Relaxed point defects in Bi14Mo5O36 (C2)

Each is one defect in a periodic cell, named by the atoms that it adds and removes. Nearby atoms may have rearranged, and its site needn't be the most stable one. Unless it was free, the lattice is the bulk crystal's, which may come from another functional.

One interstitial Bi atom (Bi29Mo10O72, charge +5), loosely relaxed in r2SCAN:
111
Lattice="1.4572 -5.6651 -8.5401 -1.4572 -5.6651 8.5401 -17.2407 -2.8326 -0.0617" pbc="T T T"
Bi -7.074 -6.37 -7.016
O -0.42 -6.442 -6.776
Bi -9.997 -8.637 -6.692
O -3.041 -7.7 -6.361
O -8.203 -7.642 -5.849
Bi -15.41 -8.462 -5.749
O -11.205 -7.248 -5.469
O -5.727 -6.56 -5.484
O -13.856 -6.942 -4.869
O -13.81 -9.818 -4.789
Bi -3.657 -5.774 -4.765
Bi -6.328 -8.384 -4.388
O -16.513 -7.149 -4.26
O 0.714 -7.162 -4.232
Bi -9.315 -5.184 -4.206
Bi -12.159 -8.493 -3.9
O -2.018 -7.056 -3.773
O -1.948 -4.149 -3.673
O -9.896 -8.972 -3.431
Bi -14.9 -5.612 -3.375
Bi -14.887 -11.299 -3.325
O -4.668 -7.152 -3.255
O -4.72 -4.381 -3.282
O -7.43 -7.016 -3.076
Bi -0.428 -5.65 -2.756
O -7.486 -4.29 -2.773
O -7.588 -9.964 -2.675
O -12.422 -10.699 -2.308
O -12.658 -4.803 -2.349
Bi -3.168 -8.544 -2.241
Bi -3.101 -2.954 -2.149
Bi -5.912 -5.636 -1.979
Bi -8.728 -8.249 -1.916
O -10.631 -6.697 -1.935
O -15.504 -9.311 -1.694
O -13.633 -7.208 -1.701
Bi -8.687 -2.793 -1.678
O -16.523 -12.461 -1.509
O -16.482 -6.681 -1.305
Mo -11.704 -5.583 -1.056
O -1.726 -10.606 -1.043
Mo -11.409 -11.072 -0.906
O -5.143 -9.173 -0.769
O -1.171 -7.661 -0.805
O -2.216 -4.898 -0.834
O -1.324 -1.969 -0.73
Mo -14.497 -8.327 -0.63
O -4.961 -3.617 -0.581
Mo -14.809 -2.85 -0.575
O -10.578 -4.372 -0.478
O -10.397 -9.663 -0.309
O -3.903 -0.863 -0.277
Mo -0.01 -8.704 -0.008
O -4.046 -6.945 -0.038
Mo -0.009 -2.855 0.039
O -13.216 -9.38 0.056
O -13.577 -3.887 0.126
O -6.668 -1.657 0.286
O -12.116 -11.953 0.437
Mo -2.641 -11.212 0.435
O -12.277 -6.392 0.481
O -6.766 -7.446 0.646
Mo -2.9 -5.718 0.6
O -15.356 -13.158 0.794
O -16.145 -10.47 0.766
O -16.152 -4.547 0.811
O -15.161 -7.591 0.868
Mo -5.502 -2.832 0.937
Mo -5.342 -8.533 0.95
Bi -8.572 -9.016 1.104
O -3.557 -9.887 1.205
O -0.846 -9.603 1.299
O -0.7 -3.809 1.359
O -6.349 -9.848 1.645
Bi -8.355 -5.541 1.594
O -3.822 -4.596 1.607
Bi -11.776 -8.298 1.685
O -1.784 -6.492 1.718
O -6.59 -3.904 1.856
O -9.572 -7.391 1.962
Bi -14.098 -11.39 2.22
Bi -14.191 -5.636 2.249
O -4.625 -7.817 2.471
O -9.523 -10.259 2.618
Bi -16.808 -8.46 2.705
O -9.863 -4.565 2.742
O -12.574 -9.956 3.215
O -12.709 -7.114 3.168
O -12.581 -4.328 3.234
O -7.367 -6.176 3.317
Bi -2.344 -2.74 3.334
Bi -2.329 -8.446 3.417
O -15.236 -9.836 3.687
O -15.355 -6.951 3.684
Bi -5.151 -5.774 3.825
Bi -7.671 -8.248 4.346
O -17.927 -7.193 4.282
O -0.75 -7.071 4.315
Bi -10.818 -5.334 4.484
Bi -13.651 -8.536 4.685
O -3.292 -4.158 4.883
O -3.318 -6.955 5.002
O -11.318 -8.91 5.193
O -6.08 -7.178 5.347
O -6.053 -4.38 5.303
O -8.899 -7.126 5.693
Bi -1.827 -5.551 5.709
Bi -7.346 -5.493 6.691
O -17.515 -9.41 6.849
O -15.348 -7.567 6.834
O -11.634 -6.501 6.975

One interstitial Bi atom (Bi29Mo10O72, charge +3), loosely relaxed in r2SCAN:
111
Lattice="1.4572 -5.6651 -8.5401 -1.4572 -5.6651 8.5401 -17.2407 -2.8326 -0.0617" pbc="T T T"
O -13.604 -7.715 -7.716
O -0.265 -6.6 -6.954
Bi -9.863 -8.447 -6.677
O -3.234 -7.721 -6.15
Bi -15.412 -8.553 -5.831
O -8.344 -7.024 -5.768
O -11.148 -7.139 -5.373
O -5.904 -6.013 -5.282
O -13.82 -7.034 -4.925
O -13.771 -9.904 -4.842
Bi -3.566 -5.763 -4.75
O -16.484 -10.038 -4.354
Bi -6.454 -7.973 -4.427
O -16.499 -7.203 -4.355
Bi -9.59 -5.606 -4.314
Bi -12.227 -8.521 -3.907
O -1.945 -7.034 -3.821
O -1.873 -4.112 -3.649
Bi -14.915 -11.405 -3.417
Bi -14.942 -5.704 -3.429
O -9.803 -8.594 -3.255
O -4.66 -7.099 -3.295
O -4.713 -10.065 -3.219
O -4.488 -4.338 -3.121
Bi -0.422 -5.713 -2.812
O -7.391 -7.001 -2.743
O -12.16 -10.907 -2.592
O -7.182 -4.236 -2.599
O -7.612 -9.924 -2.494
O -12.461 -4.881 -2.387
Bi -3.196 -8.668 -2.272
Bi -2.983 -2.9 -2.13
O -13.775 -7.481 -1.973
Bi -5.749 -5.658 -1.789
O -15.738 -9.51 -1.632
O -10.392 -6.53 -1.649
O -15.546 -3.886 -1.564
Bi -8.667 -8.23 -1.477
Bi -8.529 -2.92 -1.483
O -16.513 -12.369 -1.353
O -16.291 -6.848 -1.234
Mo -11.436 -11.276 -1.008
O -2.236 -10.548 -1.011
O -1.266 -7.593 -0.855
Mo -11.59 -5.443 -0.936
O -2.266 -4.912 -0.944
O -0.973 -1.955 -0.942
Mo -14.583 -8.483 -0.764
O -5.077 -9.191 -0.586
Mo -14.407 -2.946 -0.577
O -10.494 -9.822 -0.47
O -5.063 -3.494 -0.521
O -13.277 -9.655 -0.385
O -10.508 -4.238 -0.224
Mo -17.084 -5.761 -0.052
O -4.038 -1.085 -0.059
Mo -0.082 -8.604 -0.012
O -4.048 -6.871 0.092
O -13.159 -4.019 0.141
O -6.763 -7.054 0.333
O -12.392 -6.533 0.279
O -12.182 -11.996 0.447
O -6.834 -1.466 0.449
Mo -2.8 -11.297 0.543
Mo -2.816 -5.692 0.583
O -16.213 -10.484 0.933
Mo -5.689 -8.365 0.898
O -14.891 -7.794 0.88
O -15.949 -4.843 0.983
Mo -5.63 -2.676 0.961
Bi -11.75 -8.482 1.14
O -0.896 -9.668 1.173
O -0.738 -3.911 1.16
O -6.897 -9.54 1.455
O -9.871 -7.359 1.511
Bi -8.566 -11.173 1.625
O -3.686 -10.223 1.615
Bi -8.464 -5.615 1.573
O -3.661 -4.548 1.61
O -1.701 -6.527 1.692
O -6.67 -3.878 1.74
Bi -14.145 -11.434 2.158
Bi -14.061 -5.713 2.268
O -4.915 -7.923 2.465
Bi -16.833 -8.563 2.702
O -9.909 -9.878 2.878
O -9.746 -4.239 2.862
O -12.348 -7.362 3.098
O -12.629 -10.084 3.232
O -12.503 -4.19 3.24
Bi -2.396 -8.465 3.344
O -7.578 -6.36 3.288
Bi -2.382 -2.829 3.3
O -15.221 -7.031 3.647
O -15.276 -9.9 3.707
Bi -10.262 -7.82 3.721
Bi -5.243 -5.778 3.823
O -17.92 -7.177 4.198
O -0.744 -7.185 4.246
Bi -7.399 -8.565 4.501
Bi -13.641 -8.64 4.624
Bi -10.76 -4.858 4.65
O -3.463 -7.01 4.749
O -3.423 -4.172 4.787
O -11.245 -9.03 5.371
O -6.069 -7.143 5.422
Bi -1.903 -5.655 5.72
O -8.8 -7.243 5.817
Bi -7.403 -5.567 6.716
O -15.038 -7.568 6.821
O -11.579 -6.722 7.149

One interstitial Bi atom (Bi29Mo10O72, charge +2, atomic moments summing to 0.8 μB), loosely relaxed in r2SCAN:
111
Lattice="1.4572 -5.6651 -8.5401 -1.4572 -5.6651 8.5401 -17.2407 -2.8326 -0.0617" pbc="T T T"
O -13.607 -7.711 -7.683
O -0.23 -6.614 -6.94
Bi -9.869 -8.478 -6.667
O -3.19 -7.739 -6.151
Bi -15.403 -8.561 -5.811
O -8.299 -7.1 -5.808
O -11.14 -7.097 -5.37
O -5.921 -6.012 -5.311
O -13.803 -7.013 -4.904
O -13.788 -9.876 -4.811
Bi -3.564 -5.791 -4.776
Bi -6.478 -7.986 -4.464
Bi -9.547 -5.573 -4.395
O -16.481 -10.028 -4.337
O -16.484 -7.191 -4.34
Bi -12.241 -8.466 -3.904
O -1.937 -7.034 -3.807
O -1.863 -4.119 -3.662
Bi -14.887 -11.379 -3.404
Bi -14.929 -5.675 -3.405
O -9.765 -8.426 -3.314
O -4.644 -7.132 -3.339
O -4.47 -4.391 -3.141
O -7.354 -7.001 -2.768
Bi -0.413 -5.7 -2.802
O -12.232 -10.927 -2.579
O -7.158 -4.246 -2.614
O -7.628 -9.926 -2.505
O -12.46 -4.894 -2.371
Bi -3.204 -8.67 -2.29
Bi -3.007 -2.913 -2.141
O -13.784 -7.457 -1.956
Bi -5.727 -5.684 -1.804
O -15.723 -9.494 -1.601
O -10.331 -6.456 -1.612
O -15.569 -3.854 -1.576
Bi -8.675 -8.189 -1.506
Bi -8.543 -2.951 -1.499
O -16.509 -12.372 -1.332
O -16.313 -6.817 -1.22
Mo -11.458 -11.282 -1.011
O -2.239 -10.565 -1.02
O -1.268 -7.593 -0.857
Mo -11.593 -5.442 -0.905
O -2.237 -4.906 -0.941
O -1.006 -1.937 -0.942
Mo -14.56 -8.471 -0.732
O -10.471 -9.841 -0.552
O -5.121 -9.161 -0.587
Mo -14.428 -2.945 -0.555
O -4.997 -3.576 -0.546
O -13.263 -9.633 -0.348
O -10.543 -4.199 -0.18
O -3.983 -1.165 -0.072
Mo -0.092 -8.604 -0.002
Mo -17.119 -5.744 -0.041
O -4.041 -6.845 0.094
O -13.199 -4.043 0.146
O -6.774 -7.003 0.347
O -12.366 -6.553 0.289
O -6.757 -1.586 0.433
O -12.174 -11.929 0.492
Mo -2.775 -11.341 0.529
Mo -2.808 -5.673 0.586
Mo -5.736 -8.349 0.895
O -14.922 -7.777 0.901
O -16.233 -10.485 0.956
O -15.978 -4.82 0.977
Mo -5.546 -2.764 0.958
O -0.916 -9.674 1.169
O -0.763 -3.898 1.181
Bi -11.635 -8.571 1.261
O -6.961 -9.506 1.446
Bi -8.578 -11.237 1.548
O -9.837 -7.317 1.51
O -3.69 -10.275 1.577
Bi -8.492 -5.579 1.582
O -3.654 -4.52 1.615
O -1.705 -6.517 1.696
O -6.574 -3.963 1.762
Bi -14.146 -11.414 2.162
Bi -14.02 -5.763 2.249
O -4.922 -7.948 2.451
O -10.017 -9.991 2.606
Bi -16.819 -8.543 2.722
O -9.821 -4.273 2.896
O -12.395 -7.364 3.067
O -12.654 -10.067 3.246
O -12.553 -4.168 3.24
Bi -2.385 -8.468 3.345
O -7.627 -6.379 3.293
Bi -2.369 -2.831 3.308
O -15.279 -9.872 3.732
O -15.228 -7.01 3.657
Bi -10.132 -7.599 3.797
Bi -5.27 -5.805 3.826
O -17.917 -7.173 4.217
O -0.753 -7.183 4.255
Bi -7.413 -8.635 4.435
Bi -13.589 -8.619 4.639
O -3.469 -7.013 4.733
Bi -10.878 -4.817 4.729
O -3.436 -4.173 4.78
O -11.221 -8.978 5.329
O -6.175 -4.42 5.322
O -6.103 -7.169 5.411
Bi -1.909 -5.656 5.722
O -8.806 -7.24 5.842
Bi -7.429 -5.576 6.702
O -15.026 -7.556 6.882
O -11.644 -6.79 7.163

O in place of one Bi atom (Bi27Mo10O73, charge +1), loosely relaxed in r2SCAN:
110
Lattice="1.4572 -5.6651 -8.5401 -1.4572 -5.6651 8.5401 -17.2407 -2.8326 -0.0617" pbc="T T T"
O -13.707 -7.627 -7.695
O -0.32 -6.569 -6.903
Bi -9.895 -8.447 -6.658
O -8.136 -7.236 -6.068
Bi -15.408 -8.499 -5.8
O -5.73 -6.285 -5.618
O -11.119 -7.226 -5.248
O -13.771 -9.874 -4.81
O -13.793 -7.109 -4.761
Bi -3.63 -5.769 -4.776
Bi -6.507 -8.063 -4.665
O -16.492 -10.075 -4.352
O -16.509 -7.214 -4.312
Bi -9.138 -5.377 -3.863
Bi -12.272 -8.569 -3.843
O -1.961 -7.079 -3.821
O -1.937 -4.205 -3.711
Bi -14.894 -11.367 -3.382
O -4.658 -7.221 -3.407
O -7.383 -6.752 -3.275
Bi -14.906 -5.659 -3.323
O -4.682 -4.431 -3.305
O -9.617 -8.826 -3.196
Bi -0.425 -5.677 -2.774
O -7.715 -9.77 -2.738
O -7.617 -4.291 -2.531
O -12.582 -10.554 -2.271
O -8.669 -8.958 -2.306
Bi -3.196 -8.574 -2.311
O -12.566 -4.867 -2.279
Bi -3.198 -3.014 -2.279
Bi -5.955 -5.68 -2.002
O -15.487 -9.404 -1.727
O -10.298 -6.346 -1.672
O -15.496 -3.729 -1.671
O -13.45 -7.564 -1.59
Bi -8.787 -2.655 -1.587
O -16.469 -12.339 -1.373
O -16.553 -6.67 -1.35
Mo -11.657 -11.215 -0.868
Mo -11.514 -5.385 -0.888
O -2.21 -4.883 -0.926
O -2.008 -10.414 -0.823
O -1.132 -7.513 -0.784
O -1.255 -1.878 -0.819
O -5.145 -9.262 -0.6
Mo -14.388 -8.624 -0.555
O -5.089 -3.557 -0.62
Mo -14.442 -2.82 -0.547
O -4.066 -0.96 -0.423
O -10.545 -10.008 -0.271
O -10.51 -4.024 -0.282
O -3.98 -6.93 -0.131
Mo -17.189 -11.381 -0.041
Mo -0.062 -2.896 0.019
O -13.224 -9.757 0.212
O -13.261 -3.905 0.214
O -6.775 -1.451 0.177
O -6.722 -7.034 0.337
Mo -2.79 -11.343 0.47
O -12.038 -6.329 0.536
Mo -2.816 -5.767 0.529
O -12.158 -12.144 0.627
O -15.985 -10.358 0.771
O -15.039 -7.662 0.802
Mo -5.728 -2.736 0.817
Mo -5.692 -8.358 0.866
O -16.122 -4.757 0.858
O -0.81 -3.924 1.264
O -0.673 -9.481 1.363
Bi -8.553 -11.204 1.489
O -3.666 -10.255 1.507
O -3.775 -4.702 1.532
O -6.867 -9.47 1.611
Bi -8.529 -5.639 1.562
O -6.909 -3.841 1.585
O -1.745 -6.571 1.727
Bi -11.32 -8.569 1.897
O -4.665 -2.12 2.103
Bi -14.073 -5.737 2.207
Bi -13.998 -11.432 2.278
O -4.751 -7.837 2.319
Bi -16.814 -8.543 2.745
O -9.79 -7.133 2.773
O -9.813 -4.38 2.809
O -9.712 -9.973 2.875
O -12.617 -9.875 3.175
O -12.476 -7.102 3.237
O -7.341 -6.198 3.189
Bi -2.359 -8.488 3.332
O -12.548 -4.338 3.306
Bi -2.331 -2.855 3.332
O -15.288 -6.999 3.61
O -15.28 -9.956 3.78
Bi -5.1 -5.797 3.81
Bi -7.964 -8.107 4.109
O -17.945 -7.239 4.219
Bi -10.932 -5.691 4.158
O -0.734 -7.218 4.31
Bi -13.57 -8.631 4.737
O -3.464 -7.076 4.769
O -3.377 -4.18 4.826
O -11.391 -8.979 5.323
O -6.202 -7.184 5.313
O -6.016 -4.472 5.387
O -9.046 -7.019 5.627
Bi -1.874 -5.677 5.761
Bi -7.172 -5.705 6.743
O -11.991 -6.663 6.838
O -14.993 -7.389 6.953

O in place of one Bi atom (Bi27Mo10O73, charge +3), loosely relaxed in r2SCAN:
110
Lattice="1.4572 -5.6651 -8.5401 -1.4572 -5.6651 8.5401 -17.2407 -2.8326 -0.0617" pbc="T T T"
Mo -1.403 -5.781 -8.02
O -13.727 -7.633 -7.825
O -0.334 -6.509 -6.756
Bi -9.832 -8.465 -6.71
O -3.157 -7.628 -6.443
O -8.073 -7.239 -6.054
Bi -15.454 -8.543 -5.81
O -5.834 -6.162 -5.399
O -11.082 -7.279 -5.217
Bi -6.433 -8.192 -4.814
O -13.686 -9.946 -4.722
O -13.688 -7.202 -4.75
Bi -3.64 -5.763 -4.686
O -16.437 -10.132 -4.361
O -16.479 -7.251 -4.33
Bi -12.207 -8.626 -3.98
Bi -9.291 -5.289 -3.975
O -1.969 -7.073 -3.758
O -1.896 -4.204 -3.688
Bi -14.873 -11.432 -3.386
O -4.69 -7.19 -3.328
Bi -14.909 -5.661 -3.314
O -4.6 -4.388 -3.213
O -10.493 -9.32 -3.086
O -7.652 -7.421 -2.847
Bi -0.407 -5.619 -2.73
O -7.722 -9.661 -2.605
O -7.619 -4.402 -2.588
Bi -3.229 -8.532 -2.252
Bi -3.142 -2.914 -2.294
O -12.616 -4.845 -2.238
O -12.984 -7.81 -2.061
O -12.802 -10.511 -2.023
O -7.939 -8.485 -2.032
Bi -5.842 -5.521 -1.858
O -15.331 -9.437 -1.816
O -10.272 -6.228 -1.795
O -15.471 -3.784 -1.732
Bi -8.737 -2.698 -1.645
O -16.559 -12.337 -1.472
O -16.721 -6.55 -1.489
Mo -14.02 -8.746 -0.854
Mo -11.496 -5.358 -0.932
O -2.071 -4.798 -0.887
Mo -11.632 -11.233 -0.831
O -2.101 -10.462 -0.731
O -5.173 -9.13 -0.588
O -1.146 -7.523 -0.644
O -5.235 -3.616 -0.645
Mo -14.409 -2.891 -0.59
O -1.425 -1.836 -0.648
O -4.149 -1.076 -0.412
O -10.507 -4.002 -0.253
O -4.018 -6.678 -0.226
O -10.507 -10.091 -0.141
Mo -17.172 -11.433 -0.025
Mo -0.149 -2.902 0.01
O -14.721 -7.531 0.168
O -6.766 -1.379 0.226
O -13.249 -3.945 0.262
O -13.158 -9.749 0.382
O -6.738 -6.877 0.36
O -12.022 -6.419 0.419
Mo -2.802 -5.631 0.539
O -12.148 -12.219 0.602
O -15.944 -10.421 0.731
O -16.171 -4.768 0.776
Mo -5.661 -2.626 0.817
Mo -5.745 -8.257 0.866
O -0.754 -3.969 1.312
O -0.611 -9.52 1.423
Bi -8.514 -11.147 1.54
O -3.788 -10.357 1.498
O -3.746 -4.482 1.468
O -6.932 -9.334 1.645
Bi -8.553 -5.593 1.603
O -6.825 -3.631 1.741
O -1.874 -6.504 1.811
Bi -11.268 -8.522 1.853
Bi -13.998 -5.857 2.053
O -4.702 -7.782 2.242
Bi -14.003 -11.431 2.262
O -9.627 -7.194 2.587
Bi -16.905 -8.602 2.75
O -9.714 -9.925 2.892
O -12.562 -4.417 3.014
O -9.754 -4.258 2.955
O -12.548 -7.188 3.165
O -7.307 -6.106 3.209
O -12.533 -10.031 3.261
Bi -2.35 -8.49 3.315
Bi -2.335 -2.838 3.38
O -15.307 -7.079 3.516
O -15.263 -10.023 3.734
Bi -5.068 -5.744 3.831
Bi -7.994 -8.055 3.989
O -17.955 -10.093 4.23
O -0.732 -4.48 4.277
Bi -11.081 -5.373 4.354
Bi -13.616 -8.603 4.65
O -3.462 -7.106 4.771
O -3.372 -4.176 4.905
O -11.399 -9.006 5.298
O -6.157 -7.122 5.3
O -6.027 -4.421 5.376
O -8.988 -7.001 5.63
Bi -1.871 -5.637 5.806
Bi -7.21 -5.71 6.667
O -12.022 -6.638 6.76
O -14.956 -7.493 6.889

O in place of one Bi atom (Bi27Mo10O73, charge -1), loosely relaxed in r2SCAN:
110
Lattice="1.4572 -5.6651 -8.5401 -1.4572 -5.6651 8.5401 -17.2407 -2.8326 -0.0617" pbc="T T T"
Mo -1.388 -5.849 -8.02
O -13.678 -7.593 -7.783
O -0.261 -6.487 -6.788
Bi -9.884 -8.48 -6.682
O -3.427 -7.945 -6.135
O -8.152 -7.303 -6.013
Bi -15.32 -8.477 -5.744
O -11.131 -7.215 -5.355
O -5.949 -6.129 -5.248
O -13.761 -6.978 -4.783
Bi -3.751 -5.881 -4.785
O -13.717 -9.799 -4.713
Bi -6.498 -8.369 -4.634
O -16.43 -10.032 -4.33
O -16.498 -7.189 -4.339
Bi -9.313 -5.391 -4.025
Bi -12.055 -8.516 -3.791
O -1.933 -7.048 -3.767
O -1.89 -4.121 -3.697
O -9.529 -8.799 -3.414
Bi -14.835 -11.278 -3.345
O -7.187 -10.216 -3.319
O -4.699 -7.272 -3.326
Bi -14.863 -5.578 -3.349
O -4.586 -4.461 -3.255
O -7.712 -7.362 -3.083
Bi -0.441 -5.588 -2.792
O -7.634 -4.55 -2.635
O -8.665 -8.247 -2.414
O -12.335 -10.64 -2.312
Bi -3.204 -8.61 -2.281
Bi -3.233 -2.954 -2.288
O -12.836 -4.682 -2.173
O -10.814 -6.533 -1.991
Bi -5.852 -5.613 -1.913
O -15.4 -9.249 -1.725
O -15.527 -3.666 -1.661
Bi -8.694 -2.899 -1.592
O -13.487 -7.226 -1.502
O -16.619 -12.189 -1.425
O -16.483 -6.623 -1.32
O -2.26 -10.608 -0.908
Mo -11.752 -5.51 -0.95
O -2.095 -4.749 -0.938
Mo -11.482 -11.235 -0.846
O -5.264 -3.647 -0.809
O -1.19 -1.819 -0.767
O -5.13 -9.168 -0.673
O -1.24 -7.369 -0.681
Mo -14.382 -8.411 -0.534
O -10.533 -4.307 -0.455
Mo -14.382 -2.882 -0.539
O -3.986 -6.725 -0.254
O -10.415 -9.992 -0.248
Mo -0.018 -8.441 0.026
Mo -17.233 -5.674 -0.014
O -3.965 -1.465 -0.047
O -13.186 -9.543 0.123
O -6.703 -7.01 0.294
O -13.247 -3.977 0.333
O -6.729 -1.588 0.408
Mo -2.816 -5.613 0.467
O -12.17 -12.036 0.633
O -12.038 -6.401 0.62
O -16.04 -10.29 0.79
Mo -5.695 -8.361 0.821
O -15.073 -7.586 0.899
O -16.054 -4.689 0.869
Mo -5.62 -2.873 0.856
O -0.749 -9.448 1.288
O -3.825 -4.431 1.309
O -0.759 -3.84 1.31
O -3.853 -10.433 1.444
Bi -8.545 -5.759 1.478
O -6.784 -4.07 1.47
Bi -8.537 -11.303 1.604
O -6.871 -9.445 1.592
O -1.896 -6.371 1.79
Bi -11.335 -8.479 1.891
Bi -13.998 -11.41 2.248
O -4.659 -7.844 2.199
Bi -13.935 -5.718 2.293
O -9.68 -7.234 2.703
O -9.695 -4.358 2.715
Bi -16.804 -8.431 2.772
O -9.757 -10.008 2.869
O -7.288 -6.316 3.062
O -12.579 -7.237 3.204
O -12.57 -9.993 3.274
Bi -2.347 -8.455 3.342
O -12.431 -4.258 3.357
Bi -2.305 -2.795 3.382
O -15.293 -6.935 3.686
O -15.269 -9.827 3.763
Bi -5.093 -5.796 3.75
Bi -7.978 -8.198 3.968
O -17.926 -7.162 4.272
O -0.748 -7.161 4.285
Bi -10.544 -5.311 4.477
Bi -13.565 -8.564 4.724
O -3.464 -7.034 4.739
O -3.35 -4.159 4.819
O -6.189 -7.157 5.203
O -11.363 -9.067 5.322
O -5.954 -4.467 5.307
O -8.978 -7.233 5.655
Bi -1.894 -5.629 5.77
Bi -7.364 -5.635 6.488
O -14.915 -7.447 6.989
O -11.79 -6.777 7.065

O in place of one Bi atom (Bi27Mo10O73, charge -3), loosely relaxed in r2SCAN:
110
Lattice="1.4572 -5.6651 -8.5401 -1.4572 -5.6651 8.5401 -17.2407 -2.8326 -0.0617" pbc="T T T"
O -13.738 -7.62 -7.795
O -0.287 -6.496 -6.81
Bi -9.868 -8.505 -6.685
O -3.294 -7.85 -6.267
O -8.205 -7.173 -5.964
Bi -15.312 -8.505 -5.764
O -5.762 -6.158 -5.47
O -11.089 -7.214 -5.348
O -13.807 -6.976 -4.868
Bi -3.681 -5.803 -4.817
O -13.747 -9.854 -4.747
Bi -6.513 -8.189 -4.611
O -16.453 -10.049 -4.34
O -16.492 -7.209 -4.338
Bi -9.103 -5.478 -3.906
Bi -12.026 -8.579 -3.816
O -1.909 -7.051 -3.794
O -1.883 -4.125 -3.696
Bi -14.808 -11.308 -3.37
O -4.602 -7.224 -3.377
Bi -14.847 -5.633 -3.392
O -4.642 -4.427 -3.315
O -7.224 -10.043 -3.218
O -9.816 -8.905 -3.247
O -7.363 -6.889 -3.188
Bi -0.421 -5.606 -2.804
O -7.596 -4.406 -2.529
O -12.488 -10.596 -2.265
Bi -3.139 -8.56 -2.306
O -12.668 -4.832 -2.294
Bi -3.285 -2.973 -2.293
O -9.814 -9.788 -2.007
Bi -5.915 -5.733 -2.019
O -10.597 -6.584 -1.773
O -15.376 -9.27 -1.75
O -15.628 -3.826 -1.576
Bi -8.733 -2.805 -1.562
O -13.47 -7.245 -1.497
O -16.568 -12.27 -1.433
O -16.535 -6.632 -1.353
O -2.193 -4.843 -0.988
O -2.11 -10.5 -0.909
Mo -11.669 -5.525 -0.931
Mo -11.55 -11.205 -0.84
O -1.236 -1.825 -0.775
O -5.198 -9.148 -0.658
O -1.154 -7.421 -0.722
O -5.096 -3.53 -0.741
Mo -14.473 -2.891 -0.591
Mo -14.364 -8.438 -0.548
O -10.529 -4.251 -0.401
O -3.973 -1.209 -0.171
O -3.948 -6.874 -0.133
Mo -17.203 -11.34 -0.05
Mo -0.038 -2.857 0.023
O -13.151 -9.518 0.163
O -13.281 -3.966 0.193
O -10.55 -10.258 0.289
O -6.68 -6.925 0.328
O -6.735 -1.477 0.284
O -12.463 -12.181 0.355
Mo -2.789 -11.394 0.491
Mo -2.79 -5.69 0.495
O -12.061 -6.368 0.641
O -15.971 -10.352 0.745
Mo -5.695 -8.289 0.841
O -15.127 -7.62 0.84
Mo -5.639 -2.753 0.799
O -16.138 -4.749 0.933
O -0.843 -3.908 1.217
O -0.711 -9.47 1.306
O -3.743 -10.273 1.434
O -3.786 -4.575 1.408
O -6.799 -3.933 1.446
Bi -8.584 -5.648 1.549
Bi -8.553 -11.211 1.563
O -6.91 -9.349 1.589
O -1.79 -6.468 1.76
Bi -11.312 -8.499 1.944
Bi -13.967 -11.42 2.256
O -4.723 -7.819 2.295
Bi -13.942 -5.743 2.26
O -9.614 -7.237 2.661
O -9.737 -4.243 2.748
Bi -16.78 -8.477 2.771
O -9.624 -9.971 3.01
O -7.314 -6.181 3.139
O -12.551 -9.975 3.238
O -12.594 -7.211 3.223
O -12.541 -4.246 3.207
Bi -2.347 -8.454 3.337
Bi -2.294 -2.796 3.351
O -15.304 -6.965 3.658
O -15.257 -9.865 3.751
Bi -5.119 -5.774 3.775
Bi -7.997 -8.129 3.999
O -17.954 -10.034 4.215
O -17.94 -7.213 4.218
Bi -13.504 -8.605 4.723
O -3.432 -7.01 4.71
Bi -10.549 -5.248 4.687
O -3.325 -4.122 4.831
O -6.173 -7.11 5.24
O -11.342 -9.054 5.344
O -5.921 -4.421 5.352
O -9.024 -7.128 5.67
Bi -1.892 -5.643 5.739
Bi -7.368 -5.519 6.526
O -15.155 -7.557 6.737
O -11.911 -6.78 7.048
